Relaxed surfaces of Pr2Fe2O3Te2 (I4/mmm)

Miller indices refer to the conventional cell with roughly a = 4.2 Å, c = 19.9 Å. A slab's termination, or an adsorbate's site, needn't be the most stable one. Unless it was free, the lattice is the bulk crystal's, which may come from another functional.

A (001) slab (8 Fe, 12 O, 8 Pr and 8 Te atoms), relaxed in r2SCAN with the first 16 atoms held:
36
Lattice="8.1937 0 0 0 8.1937 0 0 0 25.8279" pbc="T T F"
O 2.048 0 10.893
O 6.145 0 10.893
O 0 2.048 10.893
O 4.097 2.048 10.893
O 2.048 4.097 10.893
O 6.145 4.097 10.893
O 0 6.145 10.893
O 4.097 6.145 10.893
Pr 0 0 12.085
Pr 4.097 0 12.085
Pr 0 4.097 12.085
Pr 4.097 4.097 12.085
Te 2.048 2.048 14.012
Te 6.145 2.048 14.007
Te 2.048 6.145 14.007
Te 6.145 6.145 14.012
Te 4.097 0 7.869
Te 0 4.097 7.869
Pr 2.048 2.048 9.707
Pr 6.145 2.048 9.703
Pr 2.048 6.145 9.703
Pr 6.145 6.145 9.707
O 4.097 0 16.025
Fe 2.047 0.077 16.028
Fe 0.077 2.047 16.028
Fe 4.02 2.048 16.029
Fe 2.048 4.02 16.029
O 0 4.097 16.025
O 4.096 4.096 16.026
Fe 6.144 4.174 16.028
Fe 4.174 6.144 16.028
Fe 8.116 6.145 16.029
Fe 6.145 8.116 16.029
O 8.193 8.193 16.026
Te 2.048 2.048 17.976
Te 6.145 6.145 17.976

A (105) slab (16 Fe, 24 O, 16 Pr and 16 Te atoms), relaxed in r2SCAN:
72
Lattice="8.1937 0 0 2.0485 14.5064 0 0 0 27.1649" pbc="T T F"
O 2.045 9.402 8.595
O 6.146 9.391 8.603
Te 8.074 14.303 8.837
Fe 8.123 1.165 8.891
Te 4.21 14.497 8.946
Te 6.168 5.814 9.117
Te 2.045 5.694 9.159
Pr 2.035 11.641 9.246
Pr 6.15 11.602 9.238
Fe 6.097 2.92 9.288
O 8.013 2.941 9.3
Fe 2.419 2.908 9.398
O 4.246 3.063 9.409
Pr 8.203 8.55 9.402
Pr 4.087 8.559 9.395
O 4.094 10.846 9.996
O 8.193 10.823 10.018
Fe 8.16 4.492 10.597
Fe 4.231 4.621 10.659
O 6.146 12.284 11.446
O 2.046 12.276 11.461
Fe 6.208 5.78 11.944
Pr 4.1 0.095 11.997
Pr 8.192 0.073 12.028
Te 2.029 2.876 12.098
Te 6.151 2.91 12.139
Fe 2.046 5.812 12.056
O 8.237 5.821 12.134
Te 2.05 8.685 12.139
O 4.056 5.85 12.157
Te 6.143 8.664 12.161
Pr 4.102 11.444 12.336
Pr 8.188 11.441 12.35
O 4.105 13.762 12.842
O 8.186 13.762 12.86
Fe 4.102 7.241 13.587
Fe 8.189 7.221 13.578
O 4.105 0.7 14.305
O 8.185 0.7 14.323
Pr 4.103 3.021 14.815
Pr 8.188 3.019 14.829
Te 2.047 5.778 15.026
Te 6.148 5.799 15.004
O 4.054 8.641 15.031
O 8.235 8.612 15.008
Te 6.14 11.552 15.026
Fe 2.051 8.65 15.109
Te 2.068 11.586 15.067
Pr 4.099 14.389 15.137
Fe 6.082 8.682 15.221
Pr 8.191 14.368 15.168
O 2.051 2.187 15.704
O 6.144 2.179 15.718
Fe 8.059 9.841 16.506
Fe 4.131 9.971 16.568
O 4.098 3.64 17.147
O 8.197 3.617 17.169
Pr 4.088 5.913 17.763
Pr 8.203 5.904 17.769
O 8.044 11.4 17.756
Fe 1.678 11.555 17.767
Pr 2.062 2.821 17.919
Pr 6.14 2.861 17.927
O 4.278 11.522 17.865
Fe 6.193 11.542 17.876
Te 6.122 8.649 18.048
Te 2.052 8.769 18.006
Te 10.129 14.472 18.219
Te 4.217 0.16 18.328
Fe 4.168 13.297 18.274
O 2.051 5.061 18.57
O 6.145 5.072 18.562

A (001) slab (8 Fe, 12 O, 8 Pr and 8 Te atoms, net moment 0.4 μB), relaxed in r2SCAN with the first 4 atoms held:
36
Lattice="8.1937 0 0 0 8.1937 0 0 0 23.9118" pbc="T T F"
Te 0 0 12.091
Te 4.097 0 12.085
Te 0 4.097 12.085
Te 4.097 4.097 12.091
Pr 0.009 0.009 8.089
Pr 4.083 0.009 8.098
Pr 0.009 4.083 8.098
Pr 4.082 4.082 8.09
O 6.145 0.003 9.091
O 4.098 2.048 9.124
O 8.188 2.043 9.123
O 2.048 4.098 9.124
O 6.14 4.09 9.091
O 0.003 6.145 9.091
O 4.09 6.14 9.091
O 2.043 8.188 9.123
Pr 2.047 2.047 10.491
Pr 6.145 2.048 10.482
Pr 2.048 6.145 10.482
Pr 6.145 6.145 10.452
O 2.019 2.019 14.019
O 6.185 2.087 14.024
O 6.114 6.114 14.031
O 2.087 6.185 14.024
Fe 8.173 2.086 14.303
Fe 6.181 4.075 14.305
Fe 4.075 6.181 14.305
Fe 2.086 8.173 14.303
Fe 4.071 2.219 14.4
Fe 2.219 4.071 14.4
Fe 8.165 6.314 14.399
Fe 6.314 8.165 14.399
Te 4.163 0.068 16.106
Te 0.068 4.163 16.106
Te 0.068 0.068 16.247
Te 4.165 4.165 16.25

A (103) slab (16 Fe, 24 O, 16 Pr and 16 Te atoms), relaxed in r2SCAN with the first 28 atoms held:
72
Lattice="8.1937 0 0 2.0485 11.9707 0 0 0 28.9089" pbc="T T F"
Pr 2.048 6.483 12.067
Pr 6.145 6.482 12.067
Fe 2.054 10.919 12.334
Fe 6.139 10.919 12.334
Pr 4.097 3.385 12.601
Pr 8.194 3.385 12.602
O 2.048 4.408 13.213
O 6.145 4.408 13.213
Te 2.048 0.68 13.37
Te 6.145 0.685 13.373
O 2.049 9.868 14.092
Fe 4.097 9.871 14.087
O 6.145 9.868 14.092
Fe 8.194 9.865 14.097
Te 4.097 7.08 14.812
Te 8.194 7.084 14.814
O 4.097 3.356 14.971
O 8.194 3.356 14.971
Pr 2.048 4.379 15.583
Pr 6.145 4.38 15.583
Fe 2.043 8.816 15.85
Fe 6.151 8.816 15.85
Pr 4.097 1.282 16.117
Pr 8.194 1.282 16.117
O 2.048 2.305 16.729
O 6.145 2.305 16.729
Te 8.194 10.548 16.886
Te 4.097 10.552 16.889
Te 8.192 11.325 7.667
Te 4.098 11.404 7.753
O 4.094 7.579 7.976
O 8.196 7.589 7.983
Pr 2.056 8.609 8.537
Pr 6.138 8.598 8.537
Fe 4.207 0.798 8.941
Fe 8.084 0.797 8.937
Pr 4.09 5.56 9.126
Pr 8.201 5.567 9.125
Te 6.147 2.79 9.53
Te 2.047 2.839 9.592
O 2.05 6.54 9.685
O 6.144 6.522 9.677
Fe 8.196 11.933 10.43
Fe 4.097 11.926 10.498
O 2.099 11.943 10.672
O 6.094 11.945 10.674
Te 4.098 9.149 11.278
Te 8.193 9.17 11.268
O 4.101 5.468 11.445
O 8.189 5.471 11.444
O 2.036 7.8 17.599
O 6.155 7.8 17.6
Fe 4.097 7.814 17.702
Fe 8.193 7.834 17.684
Te 8.195 4.913 18.336
Te 4.097 4.923 18.355
O 4.097 1.295 18.496
O 8.194 1.296 18.496
Pr 2.048 2.288 19.043
Pr 6.145 2.289 19.043
Fe 2.025 6.981 19.409
Fe 6.171 6.978 19.411
Pr 2.048 11.231 19.66
Pr 6.146 11.231 19.66
O 2.049 0.274 20.211
O 6.146 0.276 20.211
Te 4.098 8.602 20.47
Te 8.195 8.643 20.487
O 2.028 5.831 20.943
O 6.171 5.83 20.942
Fe 4.094 5.916 20.944
Fe 8.195 5.932 20.914
